Relaxed crystal structures

Cu2Nb4O11 (C2/c), relaxed in r2SCAN:
{"group": "C2/c", "cell": {"a": 10.565, "b": 6.401, "c": 14.344, "beta": 119.69}, "sites": [["Nb", "4a", 0, 0, 0], ["Cu", "4c", 0.25, 0.25, 0], ["Cu", "4d", 0.25, 0.25, 0.5], ["Nb", "4e", 0, 0.168, 0.25], ["Nb", "8f", 0.681, 0.8053, 0.7467], ["O", "4e", 0, 0.7252, 0.25], ["O", "8f", 0.8732, 0.6161, 0.7536], ["O", "8f", 0.1796, 0.0096, 0.2762], ["O", "8f", 0.184, 0.1607, 0.0906], ["O", "8f", 0.9223, 0.1157, 0.0928], ["O", "8f", 0.0848, 0.7625, 0.0981]]}

Cu3HfTa6O19 (P63/m), relaxed in r2SCAN:
{"group": "P6_3/m", "cell": {"a": 6.259, "c": 20.287}, "sites": [["Cu", "6g", 0.5, 0, 0], ["Hf", "2b", 0, 0, 0], ["Ta", "12i", 0.3079, 0.335, 0.1567], ["O", "12i", 0.9121, 0.3345, 0.154], ["O", "12i", 0.2539, 0.2981, 0.0569], ["O", "6h", 0.2787, 0.3467, 0.25], ["O", "4e", 0, 0, 0.1566], ["O", "4f", "1/3", "2/3", 0.1443]]}

LaCu3Ti4O12 (Im-3), relaxed in r2SCAN:
{"group": "Im-3", "cell": {"a": 7.462}, "sites": [["La", "2a", 0, 0, 0], ["Cu", "6b", 0, 0.5, 0.5], ["Ti", "8c", 0.25, 0.25, 0.25], ["O", "24g", 0, 0.2997, 0.18]]}

LaCu3Ti4O12 (Immm), relaxed in HSE06:
{"group": "Immm", "cell": {"a": 7.377, "b": 7.549, "c": 7.442}, "sites": [["La", "2a", 0, 0, 0], ["Cu", "2b", 0, 0.5, 0.5], ["Cu", "2c", 0.5, 0.5, 0], ["Cu", "2d", 0.5, 0, 0.5], ["Ti", "8k", 0.25, 0.25, 0.25], ["O", "8l", 0, 0.2876, 0.1868], ["O", "8m", 0.1834, 0, 0.3026], ["O", "8n", 0.3012, 0.1768, 0]]}

LaCu3V4O12 (Im-3), relaxed in r2SCAN:
{"group": "Im-3", "cell": {"a": 7.347}, "sites": [["La", "2a", 0, 0, 0], ["Cu", "6b", 0, 0.5, 0.5], ["V", "8c", 0.25, 0.25, 0.25], ["O", "24g", 0, 0.3002, 0.1839]]}

Cu3Ta4O12 (Im-3), relaxed in r2SCAN:
{"group": "Im-3", "cell": {"a": 7.558}, "sites": [["Cu", "6b", 0, 0.5, 0.5], ["Ta", "8c", 0.25, 0.25, 0.25], ["O", "24g", 0, 0.3051, 0.1877]]}

CuTa2O6 (Immm), relaxed in r2SCAN:
{"group": "Immm", "cell": {"a": 7.452, "b": 7.564, "c": 7.548}, "sites": [["Cu", "2b", 0, 0.5, 0.5], ["Cu", "2c", 0.5, 0.5, 0], ["Ta", "8k", 0.25, 0.25, 0.25], ["O", "8l", 0, 0.294, 0.1962], ["O", "8m", 0.187, 0, 0.316], ["O", "8n", 0.3078, 0.1775, 0]]}

NaCu6Ta8O24 (Pm-3), relaxed in r2SCAN:
{"group": "Pm-3", "cell": {"a": 7.584}, "sites": [["Na", "1a", 0, 0, 0], ["Cu", "3c", 0, 0.5, 0.5], ["Cu", "3d", 0.5, 0, 0], ["Ta", "8i", 0.2518, 0.2518, 0.2518], ["O", "12j", 0, 0.2984, 0.1865], ["O", "12k", 0.5, 0.8039, 0.6892]]}

Cu3Ta4O12 (Immm), relaxed in HSE06:
{"group": "Immm", "cell": {"a": 7.606, "b": 7.55, "c": 7.564}, "sites": [["Cu", "2b", 0, 0.5, 0.5], ["Cu", "2c", 0.5, 0.5, 0], ["Cu", "2d", 0.5, 0, 0.5], ["Ta", "8k", 0.25, 0.25, 0.25], ["O", "8l", 0, 0.3112, 0.1837], ["O", "8m", 0.1912, 0, 0.2945], ["O", "8n", 0.3017, 0.1989, 0]]}

Cu3Ta4O12 (R32), relaxed in r2SCAN:
{"group": "R32", "cell": {"a": 5.209, "c": 27.878}, "sites": [["Cu", "3a", 0, 0, 0], ["Cu", "6c", 0, 0, 0.2506], ["Ta", "6c", 0, 0, 0.1278], ["Ta", "6c", 0, 0, 0.3768], ["O", "9d", 0.6188, 0, 0], ["O", "9e", 0.5965, 0, 0.5], ["O", "18f", 0.0023, 0.3809, 0.7492]]}

Cu3Ta4O12 (C2/m), relaxed in r2SCAN:
{"group": "C2/m", "cell": {"a": 9.458, "b": 8.383, "c": 6.945, "beta": 86.91}, "sites": [["Ta", "4g", 0, 0.1909, 0], ["Ta", "4i", 0.2456, 0, 0.2199], ["Cu", "4h", 0, 0.1915, 0.5], ["Cu", "2d", 0.5, 0, 0.5], ["O", "4i", 0.1329, 0, 0.9593], ["O", "8j", 0.0849, 0.1676, 0.2609], ["O", "8j", 0.3657, 0.165, 0.1111], ["O", "4i", 0.3128, 0, 0.4644]]}

Cu3HfTa3O12 (R-3), relaxed in r2SCAN:
{"group": "R-3", "cell": {"a": 10.751, "c": 6.531}, "sites": [["Cu", "9e", 0.5, 0, 0], ["Hf", "3b", 0, 0, 0.5], ["Ta", "9d", 0.5, 0, 0.5], ["O", "18f", 0.1706, 0.0202, 0.3255], ["O", "18f", 0.0408, 0.7752, 0.0829]]}

Cu3HfTa3O12 (P2/c), relaxed in r2SCAN:
{"group": "P2/n", "cell": {"a": 7.582, "b": 7.583, "c": 7.583, "beta": 90.3}, "sites": [["Hf", "2a", 0, 0, 0], ["Ta", "2b", 0.5, 0.5, 0], ["Ta", "2c", 0, 0.5, 0], ["Ta", "2d", 0.5, 0, 0], ["Cu", "2f", 0.75, 0.2488, 0.25], ["Cu", "2e", 0.25, 0.7505, 0.25], ["Cu", "2f", 0.25, 0.2486, 0.75], ["O", "4g", 0.7425, 0.0621, 0.9309], ["O", "4g", 0.7489, 0.4417, 0.9352], ["O", "4g", 0.9327, 0.7414, 0.0628], ["O", "4g", 0.5665, 0.7472, 0.0571], ["O", "4g", 0.0628, 0.9327, 0.7433], ["O", "4g", 0.0571, 0.5665, 0.7494]]}

Cu3HfTa3O12 (R3), relaxed in r2SCAN:
{"group": "R3", "cell": {"a": 5.217, "c": 27.978}, "sites": [["Cu", "3a", 0, 0, 0], ["Cu", "3a", 0, 0, 0.2729], ["Cu", "3a", 0, 0, 0.7209], ["Ta", "3a", 0, 0, 0.1268], ["Ta", "3a", 0, 0, 0.8677], ["Hf", "3a", 0, 0, 0.382], ["Ta", "3a", 0, 0, 0.6157], ["O", "9b", 0.6252, 0.0118, 0.9992], ["O", "9b", 0.6076, 0.0025, 0.5001], ["O", "9b", 0.0193, 0.3643, 0.75], ["O", "9b", 0.3744, 0.007, 0.2501]]}
